Relaxed point defects in NaNbO2 (P63/mmc)

Each is one defect in a periodic cell, named by the atoms that it adds and removes. Nearby atoms may have rearranged, and its site needn't be the most stable one. Unless it was free, the lattice is the bulk crystal's, which may come from another functional.

One Nb vacancy (Na24Nb23O48, charge +1), loosely relaxed in r2SCAN:
95
Lattice="8.871 5.1217 0 0 10.2434 0 0 0 11.5066" pbc="T T T"
Na 4.401 2.547 0.008
Na 2.925 5.105 0.007
Na 5.878 5.103 0.04
Na 1.472 7.719 0.008
Na 4.468 7.669 0.006
Na 2.991 10.224 0.042
Na 5.942 10.223 0.007
Na 8.868 10.284 0.041
Na 7.391 12.842 0.007
O 4.425 4.264 1.549
O 2.956 6.831 1.543
O 1.475 9.395 1.55
O 4.444 9.385 1.549
O 5.912 11.95 1.543
O 8.868 11.962 1.549
O 2.951 1.708 1.55
O 1.474 4.265 1.551
O 7.393 4.273 1.551
O 5.917 6.83 1.551
O 8.869 6.83 1.555
O 7.393 9.386 1.551
Nb 1.476 0.854 2.874
Nb 2.949 3.413 2.874
Nb 5.911 3.414 2.875
Nb 1.477 5.978 2.875
Nb 4.43 5.976 2.875
Nb 7.389 5.976 2.874
Nb 2.955 8.537 2.875
Nb 5.916 8.534 2.875
Nb 8.869 8.538 2.875
Nb 4.435 11.098 2.875
Nb 7.389 11.099 2.875
Nb 8.868 13.666 2.875
O 2.95 1.708 4.198
O 1.475 4.265 4.198
O 4.424 4.263 4.2
O 7.393 4.273 4.198
O 2.955 6.831 4.206
O 5.918 6.829 4.199
O 8.869 6.829 4.193
O 1.474 9.396 4.198
O 4.442 9.386 4.201
O 7.394 9.385 4.199
O 5.912 11.951 4.206
O 8.869 11.963 4.2
Na 4.401 2.546 5.741
Na 2.924 5.104 5.741
Na 5.877 5.104 5.71
Na 1.474 7.72 5.741
Na 4.468 7.668 5.743
Na 2.99 10.224 5.708
Na 5.942 10.222 5.743
Na 8.869 10.282 5.708
Na 7.392 12.841 5.742
Na 1.421 2.526 5.801
Na 8.867 5.186 5.803
Na 7.445 7.65 5.802
O 2.855 3.359 7.348
O 5.86 3.398 7.328
O 0.001 3.608 7.311
O 4.391 5.948 7.329
O 7.226 5.878 7.312
O 1.464 6.03 7.327
O 3.004 8.521 7.326
O 6.01 8.481 7.347
O 1.648 11 7.311
O 4.472 11.062 7.326
O 7.394 11.148 7.328
O 8.867 13.773 7.348
Nb 4.352 4.225 8.628
Nb 1.388 4.347 8.626
Nb 7.279 4.305 8.627
Nb 5.89 6.716 8.629
Nb 2.952 6.834 8.628
Nb 4.513 9.343 8.628
Nb 1.589 9.424 8.627
Nb 7.481 9.468 8.63
Nb 2.983 11.837 8.628
Nb 5.909 11.951 8.628
Nb 8.867 12.043 8.628
O 2.855 3.36 9.907
O 5.859 3.398 9.928
O 0.002 3.608 9.945
O 4.392 5.948 9.926
O 7.227 5.878 9.943
O 1.464 6.03 9.929
O 3.004 8.521 9.93
O 6.011 8.481 9.908
O 1.65 10.999 9.946
O 4.472 11.061 9.93
O 7.395 11.148 9.927
O 8.867 13.772 9.908
Na 0.002 0.065 11.453
Na 1.421 2.532 11.455
Na 7.444 7.651 11.453

One Nb vacancy (Na24Nb23O48, charge -1, atomic moments summing to 1.7 μB), loosely relaxed in r2SCAN:
95
Lattice="8.871 5.1217 0 0 10.2434 0 0 0 11.5066" pbc="T T T"
Na 5.878 5.103 0.01
Na 2.989 10.225 0.01
Na 8.869 10.283 0.01
O 2.955 6.83 1.548
O 5.912 11.952 1.548
O 2.95 1.708 1.553
O 1.474 4.265 1.553
O 4.426 4.264 1.552
O 7.392 4.273 1.553
O 5.917 6.829 1.553
O 8.869 6.83 1.556
O 1.474 9.395 1.553
O 4.442 9.386 1.552
O 7.393 9.387 1.553
O 8.869 11.961 1.552
Nb 1.474 0.855 2.875
Nb 2.947 3.413 2.875
Nb 5.91 3.416 2.875
Nb 1.475 5.977 2.874
Nb 4.431 5.977 2.875
Nb 7.389 5.976 2.875
Nb 2.954 8.538 2.875
Nb 5.917 8.534 2.875
Nb 8.868 8.538 2.875
Nb 4.433 11.098 2.875
Nb 7.388 11.099 2.874
Nb 8.867 13.667 2.875
O 2.95 1.708 4.196
O 1.474 4.265 4.196
O 4.426 4.264 4.197
O 7.392 4.273 4.196
O 2.955 6.83 4.201
O 5.917 6.829 4.196
O 8.869 6.83 4.194
O 1.474 9.395 4.197
O 4.442 9.386 4.197
O 7.393 9.387 4.196
O 5.912 11.952 4.201
O 8.869 11.96 4.196
Na 5.877 5.103 5.74
Na 2.99 10.225 5.74
Na 8.869 10.284 5.74
Na 1.417 2.528 5.849
Na 4.406 2.546 5.765
Na 2.927 5.107 5.764
Na 8.868 5.19 5.849
Na 7.45 7.648 5.848
Na 1.476 7.715 5.765
Na 4.463 7.667 5.765
Na 5.941 10.227 5.765
Na 7.391 12.837 5.764
O 2.907 3.39 7.313
O 5.88 3.398 7.311
O 7.243 5.893 7.299
O 1.475 6.012 7.311
O 4.401 5.955 7.308
O 2.989 8.522 7.309
O 5.965 8.507 7.316
O 8.866 8.705 7.299
O 1.621 11.013 7.298
O 4.463 11.077 7.31
O 7.394 11.136 7.307
O 8.867 13.714 7.314
Nb 4.386 4.24 8.628
Nb 1.411 4.293 8.628
Nb 7.336 4.311 8.628
Nb 2.956 6.832 8.628
Nb 5.917 6.759 8.628
Nb 0 6.885 8.628
Nb 1.532 9.436 8.628
Nb 4.485 9.36 8.628
Nb 7.457 9.422 8.628
Nb 2.942 11.883 8.628
Nb 5.913 11.948 8.628
O 2.907 3.39 9.943
O 5.879 3.398 9.945
O 1.475 6.012 9.945
O 4.402 5.955 9.947
O 2.989 8.522 9.947
O 5.966 8.506 9.939
O 4.463 11.076 9.946
O 7.394 11.136 9.948
O 8.867 13.714 9.942
O 7.243 5.893 9.956
O 8.866 8.705 9.957
O 1.621 11.014 9.957
Na 1.417 2.529 11.407
Na 8.867 5.19 11.407
Na 7.45 7.648 11.408
Na 4.405 2.545 11.49
Na 2.927 5.106 11.491
Na 1.476 7.716 11.491
Na 4.463 7.667 11.491
Na 5.941 10.227 11.49
Na 7.391 12.838 11.491

One Nb vacancy (Na24Nb23O48, charge -3), loosely relaxed in r2SCAN:
95
Lattice="8.871 5.1217 0 0 10.2434 0 0 0 11.5066" pbc="T T T"
O 2.952 1.708 1.556
O 1.475 4.266 1.555
O 4.428 4.266 1.556
O 7.392 4.272 1.555
O 2.955 6.831 1.554
O 5.915 6.83 1.556
O 8.869 6.83 1.558
O 1.474 9.394 1.555
O 4.439 9.388 1.555
O 7.392 9.387 1.556
O 5.912 11.952 1.554
O 8.869 11.958 1.556
Nb 1.475 0.855 2.875
Nb 2.948 3.413 2.874
Nb 5.911 3.417 2.875
Nb 1.474 5.976 2.875
Nb 4.431 5.977 2.875
Nb 7.389 5.977 2.875
Nb 2.953 8.539 2.875
Nb 5.915 8.535 2.875
Nb 8.868 8.538 2.875
Nb 4.432 11.098 2.875
Nb 7.388 11.098 2.875
Nb 8.867 13.666 2.875
O 2.952 1.709 4.194
O 1.476 4.265 4.194
O 4.428 4.265 4.193
O 7.393 4.272 4.194
O 2.955 6.831 4.196
O 5.916 6.83 4.193
O 8.869 6.83 4.193
O 1.475 9.393 4.194
O 4.44 9.387 4.194
O 7.392 9.387 4.193
O 5.912 11.951 4.196
O 8.87 11.958 4.193
Na 4.41 2.546 5.797
Na 2.929 5.11 5.794
Na 5.878 5.102 5.775
Na -0.001 5.162 5.775
Na 1.478 7.711 5.797
Na 4.459 7.668 5.797
Na 2.989 10.225 5.777
Na 5.938 10.231 5.797
Na 7.388 12.834 5.794
Na 1.415 2.528 5.902
Na 8.866 5.192 5.902
Na 7.451 7.648 5.899
O 2.948 3.414 7.286
O 7.263 5.906 7.287
O 1.484 6.002 7.292
O 4.406 5.962 7.283
O 2.976 8.52 7.29
O 5.927 8.528 7.293
O 8.866 8.682 7.286
O 1.6 11.026 7.289
O 4.458 11.09 7.292
O 7.39 11.128 7.282
O 5.891 13.639 7.29
O 8.866 13.667 7.287
Nb 2.915 1.684 8.627
Nb 1.435 4.251 8.627
Nb 4.414 4.256 8.628
Nb 7.382 4.311 8.628
Nb 2.959 6.831 8.628
Nb 5.94 6.795 8.629
Nb 0 6.853 8.628
Nb 1.479 9.437 8.627
Nb 4.456 9.378 8.628
Nb 7.436 9.383 8.629
Nb 5.915 11.948 8.628
O 2.947 3.414 9.97
O 7.263 5.905 9.969
O 1.484 6.002 9.964
O 4.406 5.962 9.973
O 2.976 8.521 9.966
O 5.927 8.528 9.963
O 8.866 8.682 9.969
O 1.599 11.026 9.965
O 4.458 11.09 9.964
O 7.39 11.128 9.973
O 5.891 13.639 9.966
O 8.866 13.668 9.969
Na 1.414 2.528 11.355
Na 8.867 5.194 11.354
Na 7.452 7.648 11.357
Na 4.41 2.546 11.459
Na 2.929 5.111 11.462
Na 5.878 5.102 11.48
Na 1.478 7.711 11.459
Na 4.458 7.667 11.459
Na 2.989 10.225 11.477
Na 5.938 10.231 11.459
Na 8.87 10.284 11.48
Na 7.389 12.834 11.462

One Nb vacancy (Na24Nb23O48, charge -2, atomic moments summing to 0.8 μB), loosely relaxed in r2SCAN:
95
Lattice="8.871 5.1217 0 0 10.2434 0 0 0 11.5066" pbc="T T T"
O 2.956 6.83 1.549
O 5.912 11.951 1.549
O 2.952 1.708 1.555
O 1.475 4.266 1.555
O 4.426 4.265 1.554
O 7.392 4.272 1.555
O 5.915 6.831 1.555
O 8.869 6.83 1.556
O 1.475 9.393 1.555
O 4.441 9.387 1.553
O 7.391 9.387 1.555
O 8.869 11.96 1.554
Nb 1.474 0.855 2.875
Nb 2.948 3.413 2.875
Nb 5.91 3.415 2.875
Nb 1.476 5.978 2.875
Nb 4.431 5.976 2.875
Nb 7.39 5.977 2.875
Nb 2.954 8.537 2.875
Nb 5.915 8.535 2.875
Nb 8.867 8.537 2.875
Nb 4.433 11.098 2.875
Nb 7.389 11.099 2.875
Nb 8.867 13.666 2.875
O 2.952 1.708 4.194
O 1.475 4.266 4.194
O 4.427 4.265 4.196
O 7.392 4.272 4.194
O 2.956 6.83 4.2
O 5.916 6.831 4.194
O 8.869 6.83 4.193
O 1.475 9.393 4.194
O 4.441 9.386 4.196
O 7.392 9.387 4.194
O 5.912 11.951 4.2
O 8.869 11.959 4.196
Na 4.406 2.545 5.782
Na 2.925 5.106 5.783
Na 5.877 5.106 5.758
Na 1.477 7.715 5.782
Na 4.462 7.667 5.783
Na 2.994 10.221 5.752
Na 5.941 10.228 5.783
Na 8.866 10.282 5.757
Na 7.39 12.839 5.783
Na 0 0.069 5.873
Na 1.419 2.526 5.874
Na 7.45 7.649 5.878
O 2.925 3.396 7.303
O 5.883 3.403 7.301
O 0.002 3.57 7.285
O 7.259 5.896 7.286
O 1.472 6.007 7.302
O 4.403 5.961 7.297
O 2.98 8.523 7.301
O 5.94 8.521 7.306
O 0 8.573 7.302
O 1.622 11.014 7.274
O 4.458 11.083 7.301
O 7.39 11.131 7.297
Nb 1.418 4.27 8.628
Nb 4.396 4.251 8.628
Nb 7.361 4.319 8.628
Nb 2.953 6.831 8.628
Nb 5.936 6.78 8.628
Nb 1.507 9.438 8.628
Nb 4.463 9.373 8.628
Nb 7.447 9.394 8.628
Nb 2.929 11.902 8.628
Nb 5.912 11.953 8.628
Nb 8.866 11.995 8.628
O 2.926 3.396 9.953
O 5.883 3.403 9.954
O 0.002 3.57 9.971
O 7.258 5.896 9.97
O 1.472 6.007 9.954
O 4.404 5.961 9.959
O 2.98 8.523 9.955
O 5.94 8.521 9.95
O 0 8.573 9.953
O 1.621 11.014 9.98
O 4.458 11.083 9.954
O 7.39 11.131 9.959
Na 0 0.069 11.382
Na 1.419 2.526 11.382
Na 7.45 7.649 11.378
Na 4.407 2.546 11.473
Na 2.926 5.106 11.473
Na 5.877 5.105 11.499
Na 1.477 7.714 11.473
Na 4.461 7.667 11.472
Na 2.993 10.222 11.502
Na 5.94 10.229 11.472
Na 8.867 10.283 11.499
Na 7.39 12.839 11.472

One O vacancy (Na24Nb24O47, charge -2), loosely relaxed in r2SCAN:
95
Lattice="8.871 5.1217 0 0 10.2434 0 0 0 11.5066" pbc="T T T"
Na 1.485 2.552 0.032
Na 4.434 2.56 0.018
Na 2.944 5.116 0.018
Na 5.903 5.129 0.014
Na 1.476 7.681 0.017
Na 4.414 7.69 0.011
Na 7.358 7.701 0.012
Na 0.013 10.245 0.035
Na 2.952 10.245 0.018
Na 8.856 10.249 0.013
Na 5.896 10.258 0.011
Na 7.391 12.818 0.018
O 1.445 4.266 1.526
O 4.415 4.257 1.54
O 7.379 4.295 1.527
O 2.947 6.823 1.538
O 5.874 6.845 1.521
O 0 6.851 1.54
O 1.509 9.385 1.539
O 4.431 9.393 1.539
O 7.359 9.415 1.522
O 2.975 11.926 1.538
O 5.915 11.962 1.538
Nb 7.382 6.036 2.837
Nb 8.809 8.512 2.838
Nb 2.924 3.377 2.879
Nb 5.917 3.431 2.874
Nb 1.465 5.964 2.874
Nb 4.419 5.966 2.872
Nb 2.959 8.528 2.886
Nb 5.899 8.545 2.875
Nb 0.017 8.581 2.879
Nb 1.495 11.087 2.908
Nb 4.444 11.101 2.886
Nb 7.392 11.114 2.872
O 1.494 4.251 4.214
O 4.438 4.26 4.207
O 0.007 6.83 4.205
O 2.954 6.81 4.211
O 5.897 6.832 4.216
O 8.855 6.837 4.205
O 1.488 9.345 4.246
O 4.437 9.39 4.221
O 7.38 9.403 4.216
O 3 11.964 4.246
O 5.929 11.962 4.212
O 7.416 14.503 4.216
Na 0 0.004 5.728
Na 1.474 2.559 5.728
Na 4.45 2.572 5.744
Na 0.003 5.111 5.721
Na 2.961 5.109 5.734
Na 5.925 5.123 5.723
Na 1.475 7.664 5.743
Na 4.427 7.681 5.737
Na 7.385 7.686 5.729
Na 2.954 10.245 5.736
Na 5.91 10.251 5.737
Na 7.406 12.806 5.734
O 1.475 0.855 7.304
O 2.955 3.415 7.305
O 5.916 3.419 7.303
O 1.473 5.971 7.303
O 4.431 5.977 7.3
O 7.388 5.979 7.302
O 2.952 8.537 7.302
O 5.905 8.541 7.3
O 8.865 8.538 7.301
O 4.433 11.1 7.302
O 7.389 11.099 7.3
O 8.87 13.659 7.305
Nb 0.002 1.709 8.629
Nb 1.48 4.264 8.631
Nb 4.439 4.269 8.63
Nb 0 6.827 8.63
Nb 2.957 6.827 8.628
Nb 5.915 6.831 8.628
Nb 1.48 9.387 8.629
Nb 4.433 9.39 8.628
Nb 7.392 9.39 8.628
Nb 2.96 11.951 8.628
Nb 5.917 11.951 8.628
Nb 7.397 14.512 8.631
O 1.478 0.853 9.956
O 2.954 3.413 9.959
O 5.912 3.416 9.957
O 1.474 5.976 9.956
O 4.429 5.978 9.957
O 7.391 5.978 9.959
O -0.001 8.539 9.959
O 2.952 8.536 9.954
O 5.906 8.541 9.957
O 8.867 8.537 9.959
O 4.432 11.099 9.954
O 7.387 11.101 9.957

One interstitial Na atom (Na25Nb24O48, charge +1), relaxed in r2SCAN:
97
Lattice="8.871 5.1217 0 0 10.2434 0 0 0 11.5066" pbc="T T T"
Na 1.49 2.582 0.025
Na 4.435 2.56 0.023
Na 0.002 5.123 0.023
Na 2.945 5.09 0.019
Na 1.542 7.464 0.046
Na 4.436 7.684 0.023
Na 7.327 7.908 0.002
Na 5.927 10.279 0.021
Na 7.381 12.784 0.018
Na 3.147 10.302 0.051
Na 7.994 5.67 0.226
O 0.047 1.734 1.625
O 4.441 4.249 1.589
O 1.494 4.269 1.591
O 0.024 6.833 1.592
O 2.996 6.813 1.596
O 5.989 6.795 1.553
O 4.472 9.375 1.596
O 7.417 9.407 1.594
O 2.97 11.939 1.596
O 5.927 11.948 1.588
O 7.412 14.481 1.609
O 1.561 9.353 1.671
Nb 0.025 3.424 2.926
Nb 2.974 3.409 2.915
Nb 1.503 5.97 2.919
Nb 4.466 5.962 2.907
Nb 0.027 8.522 2.94
Nb 3.002 8.517 2.942
Nb 5.945 8.528 2.909
Nb 1.512 11.094 2.945
Nb 4.459 11.09 2.919
Nb 7.411 11.097 2.915
Nb 5.928 13.645 2.919
Nb 7.418 5.97 2.958
O 1.5 4.27 4.236
O 4.453 4.26 4.229
O 0.019 6.819 4.239
O 2.992 6.81 4.237
O 5.932 6.825 4.234
O 4.474 9.379 4.238
O 7.412 9.392 4.233
O 5.93 11.944 4.233
O 2.983 11.95 4.242
O 7.406 14.495 4.248
O 0.027 1.715 4.254
O 1.511 9.378 4.258
Na -0.001 0.001 5.777
Na 1.484 2.571 5.779
Na 4.436 2.561 5.776
Na 0.001 5.123 5.777
Na 2.957 5.118 5.777
Na 5.901 5.121 5.773
Na 1.485 7.671 5.778
Na 4.437 7.684 5.777
Na 7.387 7.697 5.775
Na 2.969 10.245 5.781
Na 5.915 10.249 5.778
Na 7.389 12.795 5.774
O 1.466 0.871 7.306
O 2.942 3.422 7.32
O 5.889 3.416 7.311
O 1.461 5.975 7.32
O 4.398 5.987 7.315
O 7.362 5.989 7.296
O 2.94 8.542 7.32
O 8.853 8.548 7.315
O 5.88 8.557 7.316
O 4.419 11.106 7.324
O 7.372 11.096 7.317
O 8.846 13.652 7.3
Nb 2.944 1.722 8.635
Nb 1.461 4.269 8.638
Nb 4.414 4.277 8.634
Nb 7.361 4.272 8.608
Nb 2.927 6.838 8.644
Nb 5.871 6.848 8.611
Nb 8.845 6.844 8.613
Nb 1.455 9.396 8.597
Nb 4.406 9.404 8.646
Nb 7.369 9.396 8.634
Nb 8.848 11.943 8.627
Nb 5.898 11.957 8.637
O 1.461 0.885 9.945
O 7.311 6.011 9.882
O 8.827 13.633 9.929
O 2.944 3.419 9.965
O 5.901 3.426 9.957
O 1.455 5.96 9.959
O 4.401 5.991 9.957
O 8.847 8.533 9.961
O 2.885 8.57 10
O 5.876 8.553 9.957
O 4.429 11.117 9.964
O 7.378 11.098 9.962
Na 0.86 9.706 11.334
Na 5.719 5.06 11.502

One interstitial Nb atom (Na24Nb25O48, charge +1), loosely relaxed in r2SCAN:
97
Lattice="8.871 5.1217 0 0 10.2434 0 0 0 11.5066" pbc="T T T"
Na 2.954 4.947 0.04
Na 8.859 5.131 0.025
Na 5.942 5.155 0.011
Na 1.484 7.582 0.005
Na 4.43 7.592 0.004
Na 7.346 7.695 0.028
Na 5.918 10.244 0.024
Na 8.842 10.27 0.012
Na 7.44 12.813 0.023
O 2.959 2.737 0.878
Nb 2.995 11.178 1.282
O 7.417 4.295 1.602
O 4.55 4.363 1.65
O 0.007 6.872 1.599
O 2.961 6.853 1.607
O 5.908 6.87 1.604
O 7.373 9.417 1.613
O 1.581 9.497 1.581
O 4.374 9.481 1.614
O 0.003 1.721 1.666
O 1.369 4.366 1.651
O 5.907 11.959 1.669
Nb 2.954 3.439 2.88
Nb 5.948 3.458 2.938
Nb 1.465 6.002 2.926
Nb 4.449 5.998 2.927
Nb 7.374 6.006 2.937
Nb 0.003 8.559 2.932
Nb 5.918 8.554 2.941
Nb 8.846 8.577 2.94
Nb 7.42 11.128 2.941
Nb 2.959 8.526 2.967
Nb 1.399 0.872 3.169
Nb 4.535 11.109 3.196
O 1.471 4.289 4.224
O 4.449 4.285 4.223
O 7.41 4.297 4.245
O 2.957 6.819 4.235
O 5.905 6.845 4.238
O 0.017 6.857 4.237
O 7.385 9.418 4.249
O 8.774 6.928 4.309
O 1.49 9.325 4.318
O 4.428 9.316 4.33
O 6.026 12.063 4.317
O 2.96 1.751 4.395
Na 1.456 2.593 5.813
Na 4.457 2.595 5.817
Na 2.957 5.093 5.758
Na 5.926 5.109 5.776
Na 8.851 5.119 5.805
Na 1.482 7.64 5.793
Na 4.434 7.637 5.795
Na 7.352 7.692 5.804
Na 2.955 10.216 5.84
Na 5.935 10.241 5.812
Na 8.86 10.236 5.777
Na 7.437 12.815 5.807
O 2.956 3.391 7.291
O 1.461 5.926 7.286
O 4.451 5.927 7.285
O 7.388 5.958 7.309
O 2.957 8.477 7.282
O 5.911 8.507 7.301
O 8.841 8.523 7.303
O 1.464 11.073 7.3
O 4.445 11.071 7.306
O 7.392 11.079 7.312
O 5.94 13.641 7.308
O 8.869 13.625 7.299
Nb 1.468 4.236 8.604
Nb 4.445 4.237 8.604
Nb 2.957 6.742 8.581
Nb 0 6.796 8.631
Nb 5.913 6.799 8.63
Nb 8.857 6.811 8.613
Nb 1.467 9.334 8.584
Nb 4.445 9.335 8.592
Nb 7.372 9.373 8.625
Nb 2.955 11.93 8.602
Nb 5.925 11.928 8.621
Nb 7.414 14.495 8.623
O 2.955 3.389 9.864
O 1.483 5.918 9.941
O 4.428 5.919 9.94
O 2.959 8.336 9.857
O 8.805 8.545 9.918
O 1.446 11.076 9.921
O 4.441 11.066 9.937
O 5.98 13.669 9.916
O 7.401 5.966 9.959
O 0.028 8.514 9.959
O 5.886 8.512 9.962
O 7.38 11.085 9.965
Na 2.898 9.925 10.937
Na 1.196 2.639 11.357
Na 4.72 12.903 11.352

One interstitial Nb atom (Na24Nb25O48, charge +3, atomic moments summing to 1.8 μB), loosely relaxed in r2SCAN:
97
Lattice="8.871 5.1217 0 0 10.2434 0 0 0 11.5066" pbc="T T T"
Na 1.592 2.618 0.022
Na 3.05 5.175 0.009
Na 5.829 5.221 0.003
Na 4.428 7.687 0.007
Na 7.378 7.791 0.014
Na 3.036 10.293 0.009
Na 7.475 11.082 0.353
O 0.034 1.747 1.52
O 7.46 4.411 1.479
O 1.473 9.495 1.463
O 3.006 1.763 1.571
O 1.546 4.308 1.599
O 4.473 4.319 1.57
O 0.034 6.878 1.574
O 2.983 6.877 1.571
O 5.94 6.9 1.572
O 4.449 9.429 1.589
O 7.428 9.438 1.6
O 5.966 11.997 1.56
Nb 1.524 0.925 2.894
Nb 0.043 3.473 2.904
Nb 3.005 3.471 2.901
Nb 5.945 3.482 2.88
Nb 1.518 6.028 2.902
Nb 4.464 6.034 2.891
Nb 7.414 6.056 2.898
Nb 0.035 8.602 2.88
Nb 2.986 8.592 2.88
Nb 5.937 8.59 2.908
Nb 4.47 11.154 2.898
Nb 7.427 11.152 2.973
O 0.037 1.762 4.199
O 2.996 1.761 4.204
O 1.521 4.318 4.211
O 4.483 4.327 4.198
O 7.43 4.337 4.182
O 0.049 6.906 4.217
O 2.986 6.893 4.196
O 5.942 6.884 4.206
O 4.453 9.444 4.203
O 7.429 9.427 4.23
O 1.507 9.454 4.181
O 5.942 12.027 4.218
Na 0.031 0.056 5.756
Na 1.507 2.606 5.761
Na 4.46 2.619 5.757
Na 0.038 5.171 5.763
Na 2.992 5.177 5.756
Na 5.947 5.178 5.756
Na 1.512 7.743 5.753
Na 4.464 7.735 5.756
Na 7.423 7.725 5.765
Na 2.98 10.3 5.755
Na 5.934 10.294 5.763
Na 7.423 12.871 5.757
O 1.498 0.9 7.335
O 0.025 3.448 7.317
O 2.969 3.454 7.313
O 5.93 3.472 7.299
O 1.506 6.03 7.308
O 4.467 6.028 7.313
O 7.421 6.023 7.333
O 0.029 8.594 7.313
O 2.983 8.588 7.306
O 5.945 8.571 7.314
O 4.443 11.15 7.308
O 7.42 11.15 7.296
Nb 0.023 1.755 8.641
Nb 2.981 1.756 8.635
Nb 1.504 4.316 8.613
Nb 4.448 4.319 8.615
Nb 7.405 4.309 8.611
Nb 0.031 6.88 8.608
Nb 2.987 6.882 8.617
Nb 5.932 6.873 8.637
Nb 1.518 9.424 8.62
Nb 4.46 9.434 8.612
Nb 7.419 9.433 8.607
Nb 5.927 12.004 8.595
O 0.024 3.455 9.949
O 2.975 3.47 9.948
O 5.91 3.474 9.926
O 1.518 6.03 9.927
O 4.45 6.028 9.936
O 2.991 8.587 9.949
O 5.935 8.576 9.939
O 4.453 11.159 9.931
O 7.408 11.155 9.871
O 1.479 0.855 10.047
O 0.029 8.626 9.998
O 7.442 5.981 10.055
Na 0.413 4.967 11.44
Na 5.614 10.116 11.44
Na 7.316 13.139 11.438
Nb 0.044 0.098 11.503
Na 4.451 2.623 11.505
Na 1.542 7.685 11.503

One interstitial Nb atom (Na24Nb25O48, charge +5), loosely relaxed in r2SCAN:
97
Lattice="8.871 5.1217 0 0 10.2434 0 0 0 11.5066" pbc="T T T"
Na 1.526 2.689 0.007
Na 0.084 5.096 0.005
Na 2.988 5.147 0.004
Na 1.62 7.596 0.003
Na 4.447 7.776 0.011
Na 7.415 7.859 0.009
Na 3.098 10.211 0.001
Na 5.913 3.493 0.323
O 0.026 1.698 1.418
O 7.474 4.343 1.446
O 1.479 9.439 1.396
O 2.983 1.736 1.576
O 1.533 4.309 1.579
O 4.481 4.318 1.595
O 0.079 6.838 1.582
O 3.023 6.855 1.582
O 5.952 6.926 1.599
O 4.492 9.439 1.578
O 7.438 9.452 1.58
O 5.959 12.008 1.571
Nb 1.516 0.891 2.85
Nb 0.046 3.459 2.863
Nb 3.003 3.452 2.897
Nb 1.533 6.001 2.895
Nb 4.477 6.032 2.91
Nb 7.433 6.027 2.873
Nb 0.049 8.568 2.862
Nb 3.009 8.574 2.86
Nb 5.953 8.597 2.901
Nb 4.48 11.143 2.892
Nb 7.447 11.131 2.898
Nb 5.959 3.457 2.955
O 0.047 1.738 4.149
O 1.517 9.432 4.142
O 2.983 1.733 4.18
O 1.515 4.285 4.183
O 4.476 4.313 4.215
O 7.468 4.323 4.182
O 0.058 6.874 4.185
O 2.992 6.886 4.187
O 5.973 6.878 4.196
O 4.459 9.439 4.182
O 7.451 9.421 4.186
O 5.965 11.987 4.207
Na 0.057 0.032 5.76
Na 1.513 2.571 5.754
Na 0.05 5.14 5.754
Na 2.989 5.152 5.76
Na 5.976 5.161 5.766
Na 1.515 7.725 5.756
Na 4.472 7.716 5.758
Na 7.453 7.698 5.758
Na 2.981 10.268 5.754
Na 5.958 10.26 5.755
Na 4.468 12.821 5.759
Na 7.459 12.837 5.761
O 0.047 3.412 7.336
O 2.984 3.414 7.325
O 1.513 6.002 7.331
O 4.486 5.993 7.326
O 5.968 8.53 7.33
O 2.983 8.559 7.338
O 4.46 11.097 7.321
O 7.452 11.11 7.32
O 5.968 13.676 7.306
O 7.457 5.987 7.367
O 0.056 8.566 7.364
O 1.514 11.103 7.372
Nb 1.518 4.288 8.623
Nb 4.469 4.277 8.597
Nb 0.044 6.834 8.638
Nb 3.003 6.843 8.622
Nb 5.95 6.845 8.64
Nb 4.485 9.384 8.62
Nb 7.441 9.396 8.62
Nb 5.955 11.946 8.591
Nb 3.003 11.965 8.636
Nb 7.44 14.52 8.64
Nb 0.05 1.726 8.667
Nb 1.527 9.403 8.669
O 0.046 3.44 9.95
O 3.003 3.438 9.926
O 1.518 5.981 9.935
O 4.454 5.992 9.921
O 3.009 8.541 9.949
O 5.952 8.545 9.935
O 4.492 11.091 9.918
O 7.434 11.077 9.914
O 5.947 13.643 9.857
O 7.479 5.972 10.102
O 0.053 8.582 10.087
O 1.512 11.101 10.098
Na 4.166 12.607 11.433
Na 5.837 5.589 11.494
Nb 0.071 10.273 11.494
Na 5.962 10.252 11.505
Na 7.68 12.521 11.474
